Relaxed structures: F-43m ZnS(111)A on P-6m2 GaSe(0001)

4 cells of ZnS(111)A on 4 of GaSe(0001), with [1-10] along [11-20]; the film is strained by −1.0% and −1.0% in the plane and +0.7% along its normal. The learned potential PET-MAD placed the film on the substrate, for up to three pairs of terminations. DFT then relaxed up to 6 Å on each side of the interface, with the rest of the substrate held and the rest of the film rigid, and the same atoms of each slab alone.

The interface (32 Ga, 32 S, 32 Se and 32 Zn atoms), relaxed in r2SCAN+rVV10:
128
Lattice="7.5196 0 0 -3.7598 6.5122 0 0 0 69.12" pbc="T T F"
Se -0.001 0.003 7.109
Se 3.759 0.003 7.109
Se -1.881 3.259 7.109
Se 1.879 3.259 7.109
Ga -0.002 2.173 8.27
Ga 3.758 2.173 8.27
Ga -1.882 5.429 8.27
Ga 1.878 5.429 8.27
Ga 0.001 2.171 10.711
Ga 3.761 2.171 10.711
Ga -1.879 5.427 10.711
Ga 1.881 5.427 10.711
Se 0 0 11.872
Se 3.76 0 11.872
Se -1.88 3.256 11.872
Se 1.88 3.256 11.872
Se 1.88 1.085 15.139
Se 5.64 1.085 15.139
Se 0 4.341 15.139
Se 3.76 4.341 15.139
Ga 0 0 16.297
Ga 3.76 0 16.297
Ga -1.88 3.256 16.297
Ga 1.88 3.256 16.297
Ga 0 0 18.729
Ga 3.76 0 18.729
Ga -1.88 3.256 18.729
Ga 1.88 3.256 18.729
Se 1.88 1.085 19.887
Se 5.64 1.085 19.887
Se 0 4.341 19.887
Se 3.76 4.341 19.887
Se 0 0 23.154
Se 3.76 0 23.154
Se -1.88 3.256 23.154
Se 1.88 3.256 23.154
Ga 0 2.171 24.311
Ga 3.76 2.171 24.311
Ga -1.88 5.427 24.311
Ga 1.88 5.427 24.311
Ga 0 2.171 26.742
Ga 3.76 2.171 26.742
Ga -1.88 5.427 26.742
Ga 1.88 5.427 26.742
Se 0 0 27.9
Se 3.76 0 27.9
Se -1.88 3.256 27.9
Se 1.88 3.256 27.9
Se 1.88 1.085 31.167
Se 5.64 1.085 31.167
Se 0 4.341 31.167
Se 3.76 4.341 31.167
Ga 0.002 0.001 32.324
Ga 3.758 0.001 32.323
Ga -1.88 3.256 32.317
Ga 1.88 3.254 32.324
Ga 5.64 3.252 34.749
Ga 0.034 0.016 34.756
Ga 3.726 0.016 34.755
Ga 1.88 3.212 34.756
Se 5.64 1.077 35.883
Se 0.004 4.34 35.883
Se 3.756 4.339 35.883
Se 1.88 1.08 35.963
Zn 0.107 4.4 38.85
Zn 3.643 4.4 38.848
Zn 5.634 0.951 38.85
S 0.15 0.084 39.055
S 3.6 0.083 39.057
S 1.875 3.071 39.054
S 5.635 3.251 39.112
Zn 1.878 3.232 41.381
Zn -3.75 6.509 41.381
Zn -0.014 6.51 41.382
Zn 5.638 3.246 41.483
S 0.004 2.157 42.224
S 3.751 2.157 42.224
S -1.882 5.424 42.224
S 1.878 5.416 42.198
Zn -0.001 2.159 44.54
Zn 3.759 2.159 44.54
Zn -1.881 5.415 44.54
Zn 1.879 5.415 44.54
S 1.879 1.074 45.339
S 5.639 1.074 45.339
S -0.001 4.33 45.339
S 3.759 4.33 45.339
Zn 1.879 1.074 47.663
Zn 5.639 1.074 47.663
Zn -0.001 4.33 47.663
Zn 3.759 4.33 47.663
S 1.879 3.245 48.463
S 5.639 3.245 48.463
S -0.001 6.501 48.463
S 3.759 6.501 48.463
Zn 1.879 3.245 50.787
Zn 5.639 3.245 50.787
Zn -0.001 6.501 50.787
Zn 3.759 6.501 50.787
S -0.001 2.159 51.586
S 3.759 2.159 51.586
S -1.881 5.416 51.586
S 1.879 5.416 51.586
Zn -0.001 2.159 53.91
Zn 3.759 2.159 53.91
Zn -1.881 5.415 53.91
Zn 1.879 5.415 53.91
S 1.879 1.074 54.71
S 5.639 1.074 54.71
S -0.001 4.33 54.71
S 3.759 4.33 54.71
Zn 1.967 1.125 57.024
Zn 5.551 1.126 57.025
Zn 3.76 4.231 57.024
Zn -0.001 4.332 57.066
S 3.76 6.502 57.469
S 1.875 3.248 57.929
S 5.643 3.249 57.933
S -0.001 6.497 57.934
Zn 3.763 6.503 59.639
Zn 3.76 0.115 60.335
Zn 1.985 3.185 60.334
Zn 5.534 3.188 60.336
S -0.002 2.052 60.956
S -1.972 5.473 60.961
S 1.972 5.47 60.959
S 3.757 2.163 61.277
Zn 3.756 6.503 62.019

The strained slab of F-43m ZnS(111)A alone (32 S and 32 Zn atoms), relaxed in r2SCAN+rVV10:
64
Lattice="7.5196 0 0 -3.7598 6.5122 0 0 0 38.4" pbc="T T F"
Zn 5.635 0.94 7.666
Zn 0.114 4.401 7.666
Zn 3.639 4.399 7.666
S 0.152 0.08 7.772
S 3.599 0.081 7.771
S 1.876 3.067 7.769
S 5.637 3.247 7.82
Zn 1.881 3.227 10.09
Zn -3.746 6.507 10.092
Zn -0.012 6.507 10.091
Zn 5.64 3.244 10.195
S 0.006 2.155 10.942
S 3.754 2.155 10.942
S -1.879 5.421 10.943
S 1.88 5.413 10.918
Zn 0.002 2.155 13.255
Zn 3.761 2.155 13.255
Zn -1.878 5.411 13.255
Zn 1.882 5.411 13.255
S 1.881 1.07 14.055
S 5.641 1.07 14.055
S 0.002 4.326 14.055
S 3.761 4.326 14.055
Zn 1.881 1.07 16.379
Zn 5.641 1.07 16.379
Zn 0.002 4.326 16.379
Zn 3.761 4.326 16.379
S 1.881 3.24 17.178
S 5.641 3.24 17.178
S 0.002 6.496 17.178
S 3.761 6.496 17.178
Zn 1.881 3.24 19.502
Zn 5.641 3.24 19.502
Zn 0.002 6.496 19.502
Zn 3.761 6.496 19.502
S 0.002 2.155 20.302
S 3.761 2.155 20.302
S -1.878 5.411 20.302
S 1.881 5.411 20.302
Zn 0.002 2.155 22.626
Zn 3.761 2.155 22.626
Zn -1.878 5.411 22.626
Zn 1.882 5.411 22.626
S 1.881 1.07 23.425
S 5.641 1.07 23.425
S 0.002 4.326 23.425
S 3.761 4.326 23.425
Zn 1.969 1.121 25.739
Zn 5.554 1.122 25.741
Zn 3.762 4.226 25.739
Zn 0.002 4.327 25.781
S 3.762 6.497 26.184
S 1.877 3.244 26.645
S 5.645 3.245 26.648
S 0.002 6.493 26.649
Zn 3.765 6.498 28.354
Zn 1.988 3.18 29.049
Zn 3.763 0.11 29.051
Zn 5.536 3.183 29.052
S 0.001 2.047 29.672
S -1.969 5.468 29.677
S 1.975 5.466 29.674
S 3.76 2.159 29.992
Zn 3.758 6.498 30.734

The interface (32 Ga, 32 S, 32 Se and 32 Zn atoms), relaxed in r2SCAN+rVV10:
128
Lattice="7.5196 0 0 -3.7598 6.5122 0 0 0 69.12" pbc="T T F"
Se 1.879 1.089 7.107
Se 5.638 1.089 7.107
Se -0.001 4.345 7.107
Se 3.759 4.345 7.107
Ga 3.757 0.003 8.27
Ga 7.517 0.003 8.27
Ga 1.877 3.259 8.27
Ga 5.637 3.259 8.27
Ga 0.001 0 10.71
Ga 3.761 0 10.71
Ga -1.879 3.256 10.71
Ga 1.881 3.256 10.71
Se 1.88 1.085 11.871
Se 5.64 1.085 11.871
Se 0 4.341 11.871
Se 3.76 4.341 11.871
Se 0 0 15.138
Se 3.76 0 15.138
Se -1.88 3.256 15.138
Se 1.88 3.256 15.138
Ga 0 2.171 16.295
Ga 3.76 2.171 16.295
Ga -1.88 5.427 16.295
Ga 1.88 5.427 16.295
Ga 0 2.171 18.727
Ga 3.76 2.171 18.727
Ga -1.88 5.427 18.727
Ga 1.88 5.427 18.727
Se 0 0 19.884
Se 3.76 0 19.884
Se -1.88 3.256 19.884
Se 1.88 3.256 19.884
Se 1.88 1.085 23.151
Se 5.64 1.085 23.151
Se 0 4.341 23.151
Se 3.76 4.341 23.151
Ga 0 0 24.309
Ga 3.76 0 24.309
Ga -1.88 3.256 24.309
Ga 1.88 3.256 24.309
Ga 0 0 26.741
Ga 3.76 0 26.741
Ga -1.88 3.256 26.741
Ga 1.88 3.256 26.741
Se 1.88 1.085 27.899
Se 5.64 1.085 27.899
Se 0 4.341 27.899
Se 3.76 4.341 27.899
Se 0 0 31.166
Se 3.76 0 31.166
Se -1.88 3.256 31.166
Se 1.88 3.256 31.166
Ga 0.002 2.171 32.323
Ga 3.758 2.171 32.323
Ga -1.88 5.426 32.316
Ga 1.88 5.425 32.323
Ga -1.878 5.423 34.748
Ga 0.036 2.187 34.755
Ga 3.727 2.186 34.755
Ga 1.883 5.382 34.755
Se 5.641 3.248 35.883
Se 0.007 6.51 35.883
Se 3.758 6.51 35.882
Se 1.881 3.251 35.963
Zn 3.862 0.062 38.847
Zn 7.399 0.063 38.847
Zn 5.631 3.125 38.847
S 0.147 2.258 39.055
S 3.596 2.258 39.054
S 1.871 5.246 39.054
S -1.889 5.425 39.112
Zn 0.007 2.174 41.38
Zn 3.742 2.174 41.38
Zn 1.873 5.409 41.38
Zn -1.886 5.423 41.482
S 1.875 1.089 42.223
S 5.634 1.081 42.198
S 0 4.333 42.223
S 3.747 4.334 42.223
Zn 1.875 1.081 44.539
Zn 5.634 1.081 44.539
Zn -0.005 4.337 44.539
Zn 3.754 4.337 44.539
S 1.874 3.252 45.339
S 5.634 3.252 45.339
S -0.006 6.508 45.339
S 3.754 6.508 45.339
Zn 1.875 3.252 47.663
Zn 5.634 3.252 47.663
Zn -0.005 6.508 47.663
Zn 3.754 6.508 47.663
S -0.006 2.166 48.462
S 3.754 2.166 48.462
S -1.885 5.423 48.462
S 1.874 5.423 48.462
Zn -0.005 2.166 50.786
Zn 3.754 2.166 50.786
Zn -1.885 5.423 50.786
Zn 1.874 5.423 50.786
S 1.874 1.081 51.585
S 5.634 1.081 51.585
S -0.005 4.337 51.585
S 3.754 4.337 51.585
Zn 1.875 1.081 53.909
Zn 5.634 1.081 53.909
Zn -0.005 4.337 53.909
Zn 3.754 4.337 53.909
S 1.874 3.252 54.709
S 5.634 3.252 54.709
S -0.006 6.508 54.709
S 3.754 6.508 54.709
Zn 1.962 3.303 57.023
Zn 5.547 3.304 57.025
Zn 3.755 6.408 57.023
Zn -0.006 6.51 57.065
S -0.005 2.167 57.468
S 3.754 2.163 57.933
S -1.881 5.427 57.932
S 1.87 5.426 57.928
Zn -0.002 2.168 59.638
Zn 3.756 2.292 60.334
Zn -1.99 5.366 60.335
Zn 1.981 5.363 60.333
S 1.784 1.138 60.961
S 5.727 1.135 60.958
S -0.006 4.229 60.956
S 3.753 4.341 61.276
Zn -0.008 2.168 62.018

The interface (32 Ga, 32 S, 32 Se and 32 Zn atoms), relaxed in r2SCAN+rVV10:
128
Lattice="7.5196 0 0 -3.7598 6.5122 0 0 0 69.12" pbc="T T F"
Se 1.879 1.089 6.691
Se 5.638 1.089 6.691
Se -0.001 4.345 6.691
Se 3.759 4.345 6.691
Ga 3.757 0.003 7.853
Ga 7.517 0.003 7.853
Ga 1.877 3.259 7.853
Ga 5.637 3.259 7.853
Ga 0.001 0 10.294
Ga 3.761 0 10.294
Ga -1.879 3.256 10.294
Ga 1.881 3.256 10.294
Se 1.88 1.085 11.455
Se 5.64 1.085 11.455
Se 0 4.341 11.455
Se 3.76 4.341 11.455
Se 0 0 14.722
Se 3.76 0 14.722
Se -1.88 3.256 14.722
Se 1.88 3.256 14.722
Ga 0 2.171 15.879
Ga 3.76 2.171 15.879
Ga -1.88 5.427 15.879
Ga 1.88 5.427 15.879
Ga 0 2.171 18.31
Ga 3.76 2.171 18.31
Ga -1.88 5.427 18.31
Ga 1.88 5.427 18.31
Se 0 0 19.468
Se 3.76 0 19.468
Se -1.88 3.256 19.468
Se 1.88 3.256 19.468
Se 1.88 1.085 22.734
Se 5.64 1.085 22.734
Se 0 4.341 22.734
Se 3.76 4.341 22.734
Ga 0 0 23.893
Ga 3.76 0 23.893
Ga -1.88 3.256 23.893
Ga 1.88 3.256 23.893
Ga 0 0 26.324
Ga 3.76 0 26.324
Ga -1.88 3.256 26.324
Ga 1.88 3.256 26.324
Se 1.88 1.085 27.483
Se 5.64 1.085 27.483
Se 0 4.341 27.483
Se 3.76 4.341 27.483
Se 0 0 30.75
Se 3.76 0 30.75
Se -1.88 3.256 30.75
Se 1.88 3.256 30.75
Ga 0 2.17 31.877
Ga 3.76 2.168 31.914
Ga -1.878 5.428 31.913
Ga 1.878 5.428 31.913
Ga -0.001 2.167 34.277
Ga 3.76 2.169 34.356
Ga -1.881 5.424 34.356
Ga 1.88 5.425 34.355
Se -0.001 0.033 35.478
Se -1.848 3.235 35.476
Se 1.847 3.235 35.473
Se -0.001 6.509 35.529
S 3.748 4.312 38.084
Zn 2.077 3.345 39.491
Zn 5.418 3.345 39.491
Zn 3.748 6.24 39.493
S -0.013 2.139 39.967
Zn -0.013 6.48 40.354
S 3.747 2.147 40.628
S -1.899 5.39 40.63
S 1.874 5.391 40.629
Zn -0.013 2.137 42.444
Zn 3.746 2.122 42.93
Zn -1.881 5.4 42.931
Zn 1.853 5.4 42.93
S 1.798 1.091 43.591
S 5.695 1.091 43.591
S -0.013 4.228 43.592
S 3.746 4.307 43.653
Zn 1.867 1.051 45.931
Zn 5.626 1.051 45.931
Zn -0.013 4.307 45.931
Zn 3.746 4.307 45.931
S 1.867 3.222 46.73
S 5.626 3.222 46.73
S -0.013 6.478 46.73
S 3.746 6.478 46.73
Zn 1.867 3.222 49.054
Zn 5.626 3.222 49.054
Zn -0.013 6.478 49.054
Zn 3.746 6.478 49.054
S -0.013 2.136 49.854
S 3.746 2.136 49.854
S -1.893 5.392 49.854
S 1.867 5.392 49.854
Zn -0.013 2.136 52.178
Zn 3.746 2.136 52.178
Zn -1.893 5.392 52.178
Zn 1.867 5.392 52.178
S 1.867 1.051 52.977
S 5.626 1.051 52.977
S -0.013 4.307 52.977
S 3.746 4.307 52.977
Zn 1.867 1.051 55.301
Zn 5.626 1.051 55.301
Zn -0.013 4.307 55.301
Zn 3.746 4.307 55.301
S 1.867 3.222 56.1
S 5.626 3.222 56.1
S -0.013 6.478 56.1
S 3.746 6.478 56.1
Zn 1.864 3.242 58.425
Zn 5.624 3.223 58.417
Zn 0.004 6.469 58.424
Zn 3.729 6.471 58.425
S -0.001 2.13 59.228
S 3.729 2.129 59.228
S -1.895 5.411 59.228
S 1.868 5.394 59.205
Zn -0.385 2.354 61.493
Zn 4.117 2.354 61.491
Zn -1.893 4.968 61.492
Zn 1.867 5.397 61.546
S 5.626 1.012 62.445
S 0.024 4.332 62.443
S 3.711 4.331 62.441

The strained slab of F-43m ZnS(111)A alone (32 S and 32 Zn atoms), relaxed in r2SCAN+rVV10:
64
Lattice="7.5196 0 0 -3.7598 6.5122 0 0 0 38.4" pbc="T T F"
S 3.743 4.309 6.983
Zn 2.089 3.353 8.433
Zn 5.396 3.353 8.433
Zn 3.744 6.219 8.435
S -0.017 2.138 8.918
Zn -0.017 6.478 9.341
S 3.743 2.149 9.582
S -1.907 5.386 9.582
S 1.873 5.387 9.581
Zn -0.016 2.134 11.389
Zn 3.744 2.121 11.886
Zn -1.885 5.396 11.886
Zn 1.852 5.396 11.886
S 1.795 1.088 12.543
S 5.692 1.088 12.543
S -0.016 4.224 12.543
S 3.743 4.305 12.608
Zn 1.865 1.045 14.883
Zn 5.625 1.045 14.883
Zn -0.015 4.301 14.883
Zn 3.745 4.301 14.883
S 1.865 3.216 15.682
S 5.625 3.216 15.682
S -0.015 6.472 15.682
S 3.745 6.472 15.682
Zn 1.865 3.216 18.006
Zn 5.625 3.216 18.006
Zn -0.015 6.472 18.006
Zn 3.745 6.472 18.006
S -0.015 2.13 18.806
S 3.745 2.13 18.806
S -1.895 5.386 18.806
S 1.865 5.386 18.806
Zn -0.015 2.13 21.13
Zn 3.745 2.13 21.13
Zn -1.895 5.386 21.13
Zn 1.865 5.386 21.13
S 1.865 1.045 21.929
S 5.625 1.045 21.929
S -0.015 4.301 21.929
S 3.745 4.301 21.929
Zn 1.865 1.045 24.253
Zn 5.625 1.045 24.253
Zn -0.015 4.301 24.253
Zn 3.745 4.301 24.253
S 1.865 3.216 25.053
S 5.625 3.216 25.053
S -0.015 6.472 25.053
S 3.745 6.472 25.053
Zn 1.863 3.236 27.377
Zn 5.622 3.217 27.369
Zn 0.002 6.463 27.377
Zn 3.727 6.465 27.377
S -0.002 2.123 28.181
S 3.728 2.123 28.18
S -1.896 5.405 28.18
S 1.866 5.388 28.158
Zn -0.386 2.348 30.445
Zn 4.115 2.348 30.443
Zn -1.894 4.962 30.444
Zn 1.866 5.391 30.498
S 5.625 1.006 31.397
S 0.023 4.326 31.395
S 3.71 4.325 31.393
